Relaxed crystal structures

RbNb2PSe10 (Pc), relaxed in HSEsol:
{"group": "Pc", "cell": {"a": 7.486, "b": 7.912, "c": 13.453, "beta": 107.35}, "sites": [["Rb", "2a", 0, 0.0109, 0], ["Nb", "2a", 0.4435, 0.4409, 0.2626], ["Nb", "2a", 0.4509, 0.4412, 0.9691], ["P", "2a", 0.5887, 0.0958, 0.1431], ["Se", "2a", 0.1891, 0.3661, 0.3494], ["Se", "2a", 0.1914, 0.3585, 0.8004], ["Se", "2a", 0.1944, 0.4434, 0.0744], ["Se", "2a", 0.3897, 0.106, 0.2341], ["Se", "2a", 0.4032, 0.3325, 0.6087], ["Se", "2a", 0.4492, 0.0955, 0.9742], ["Se", "2a", 0.6963, 0.3516, 0.4385], ["Se", "2a", 0.7002, 0.3584, 0.1601], ["Se", "2a", 0.7138, 0.3788, 0.8787], ["Se", "2a", 0.7889, 0.1029, 0.6927]]}

BaBi2Nb2O9 (I4/mmm), relaxed in HSEsol:
{"group": "I4/mmm", "cell": {"a": 3.902, "c": 24.338}, "sites": [["Ba", "2a", 0, 0, 0], ["Bi", "4e", 0, 0, 0.2013], ["Nb", "4e", 0, 0, 0.4106], ["O", "2b", 0, 0, 0.5], ["O", "4d", 0, 0.5, 0.25], ["O", "4e", 0, 0, 0.3349], ["O", "8g", 0, 0.5, 0.0819]]}

RbAgNb4P2S20 (P1), relaxed in HSEsol:
{"group": "P1", "cell": {"a": 7.234, "b": 7.354, "c": 12.763, "alpha": 89.74, "beta": 77.02, "gamma": 88.73}, "sites": [["Rb", "1a", 0.024, -0.0063, -0.0119], ["Ag", "1a", 0.9573, 0.9994, 0.5569], ["Nb", "1a", 0.4415, 0.4344, 0.6651], ["Nb", "1a", 0.4449, 0.4276, 0.9575], ["Nb", "1a", 0.4442, 0.5606, 0.1661], ["Nb", "1a", 0.4435, 0.5663, 0.4564], ["P", "1a", 0.2274, 0.8756, 0.3357], ["P", "1a", 0.6561, 0.1202, 0.7805], ["S", "1a", -0.0082, 0.0287, 0.3647], ["S", "1a", 0.1648, 0.5774, 0.61], ["S", "1a", 0.1676, 0.5663, 0.0831], ["S", "1a", 0.1875, 0.5971, 0.3432], ["S", "1a", 0.1984, 0.3861, 0.8422], ["S", "1a", 0.2377, 0.3154, 0.1278], ["S", "1a", 0.2351, 0.3259, 0.5492], ["S", "1a", 0.3162, 0.6351, 0.8299], ["S", "1a", 0.3796, 0.9047, 0.1815], ["S", "1a", 0.3866, 0.9099, 0.4466], ["S", "1a", 0.4942, 0.0893, 0.6718], ["S", "1a", 0.5108, 0.0829, 0.9359], ["S", "1a", 0.5724, 0.361, 0.2963], ["S", "1a", 0.6484, 0.6765, 0.5732], ["S", "1a", 0.6551, 0.667, 0.9962], ["S", "1a", 0.6874, 0.6116, 0.2796], ["S", "1a", 0.699, 0.3972, 0.7781], ["S", "1a", 0.7198, 0.4152, 0.0422], ["S", "1a", 0.7203, 0.4252, 0.5126], ["S", "1a", 0.8929, 0.9661, 0.7496]]}

Ti5Nb2O14 (Cmmm), relaxed in HSEsol:
{"group": "Cmmm", "cell": {"a": 6.506, "b": 6.579, "c": 20.809}, "sites": [["Ti", "2a", 0, 0, 0], ["Ti", "2c", 0.5, 0, 0.5], ["Ti", "4k", 0, 0, 0.1449], ["Ti", "4k", 0, 0, 0.2848], ["Ti", "4k", 0, 0, 0.4302], ["Ti", "4l", 0, 0.5, 0.2155], ["Nb", "4l", 0, 0.5, 0.0749], ["Nb", "4l", 0, 0.5, 0.358], ["O", "4h", 0.1925, 0, 0.5], ["O", "4i", 0, 0.3091, 0], ["O", "8n", 0, 0.2961, 0.1417], ["O", "8n", 0, 0.2971, 0.2888], ["O", "8n", 0, 0.2963, 0.4266], ["O", "8o", 0.194, 0, 0.3578], ["O", "8o", 0.1952, 0, 0.0746], ["O", "8o", 0.193, 0, 0.2157]]}

SmBi2TiNbO9 (P21), relaxed in HSEsol:
{"group": "P2_1", "cell": {"a": 5.34, "b": 5.377, "c": 12.71, "beta": 101.7}, "sites": [["Sm", "2a", 0.244, 0, 0.4999], ["Bi", "2a", 0.0233, -0.0315, 0.1021], ["Bi", "2a", 0.427, -0.0408, 0.897], ["Ti", "2a", 0.3322, 0.5329, 0.6695], ["Nb", "2a", 0.1752, 0.5359, 0.3304], ["O", "2a", 0.0261, 0.7694, 0.6216], ["O", "2a", 0.0228, 0.538, 0.1871], ["O", "2a", 0.0932, 0.2703, 0.6222], ["O", "2a", 0.2365, 0.7379, -0.0019], ["O", "2a", 0.262, 0.2384, -0.0018], ["O", "2a", 0.3271, 0.5478, 0.8083], ["O", "2a", 0.3285, 0.5667, 0.4994], ["O", "2a", 0.3657, 0.8513, 0.3299], ["O", "2a", 0.472, 0.348, 0.3303]]}

KAgNb4P2S20 (P1), relaxed in HSEsol:
{"group": "P1", "cell": {"a": 7.215, "b": 7.265, "c": 12.789, "alpha": 89.93, "beta": 76.91, "gamma": 89.35}, "sites": [["K", "1a", 0.0173, -0.0069, -0.0045], ["Ag", "1a", 0.9306, 0.0031, 0.5872], ["Nb", "1a", 0.4127, 0.4381, 0.6949], ["Nb", "1a", 0.4159, 0.4323, 0.9875], ["Nb", "1a", 0.4164, 0.564, 0.1962], ["Nb", "1a", 0.4158, 0.5695, 0.4862], ["P", "1a", 0.2025, 0.8823, 0.3658], ["P", "1a", 0.623, 0.1209, 0.8108], ["S", "1a", 0.1371, 0.5831, 0.6401], ["S", "1a", 0.14, 0.5744, 0.113], ["S", "1a", 0.1596, 0.6004, 0.3733], ["S", "1a", 0.168, 0.3928, 0.8722], ["S", "1a", 0.2043, 0.3186, 0.1564], ["S", "1a", 0.2038, 0.3277, 0.5801], ["S", "1a", 0.2921, 0.6432, 0.8594], ["S", "1a", 0.3568, 0.9123, 0.2123], ["S", "1a", 0.3623, 0.917, 0.4766], ["S", "1a", 0.4598, 0.0885, 0.7029], ["S", "1a", 0.4762, 0.0831, 0.9659], ["S", "1a", 0.5414, 0.361, 0.3262], ["S", "1a", 0.6237, 0.681, 0.6017], ["S", "1a", 0.6314, 0.6718, 0.0273], ["S", "1a", 0.6605, 0.6141, 0.3095], ["S", "1a", 0.6704, 0.4007, 0.8078], ["S", "1a", 0.6907, 0.4154, 0.0722], ["S", "1a", 0.6915, 0.4257, 0.5421], ["S", "1a", 0.859, 0.9646, 0.7796], ["S", "1a", 0.9674, 0.0364, 0.3953]]}

SrBi2Nb2O9 (Cmc21), relaxed in HSEsol:
{"group": "Cmc2_1", "cell": {"a": 24.762, "b": 5.509, "c": 5.526}, "sites": [["Sr", "4a", 0, 0.2504, 0], ["Bi", "8b", 0.1997, 0.2187, 0.0797], ["Nb", "8b", 0.0834, 0.2498, 0.4959], ["O", "4a", 0, 0.2967, 0.4661], ["O", "8b", 0.0673, 0.017, 0.7386], ["O", "8b", 0.0845, 0.4761, 0.2015], ["O", "8b", 0.1566, 0.1818, 0.4634], ["O", "8b", 0.2504, 0.4783, 0.285]]}

BaBi2Nb2O9 (Cmc21), relaxed in HSEsol:
{"group": "Cmc2_1", "cell": {"a": 24.831, "b": 5.572, "c": 5.615}, "sites": [["Ba", "4a", 0, 0.2489, 0], ["Bi", "8b", 0.2008, 0.2665, 0.1105], ["Nb", "8b", 0.0856, 0.251, 0.5118], ["O", "4a", 0, 0.2414, 0.4868], ["O", "8b", 0.0766, 0.4989, 0.7382], ["O", "8b", 0.0813, 0.0025, 0.2361], ["O", "8b", 0.1594, 0.2776, 0.4731], ["O", "8b", 0.2497, 0.0121, 0.2999]]}
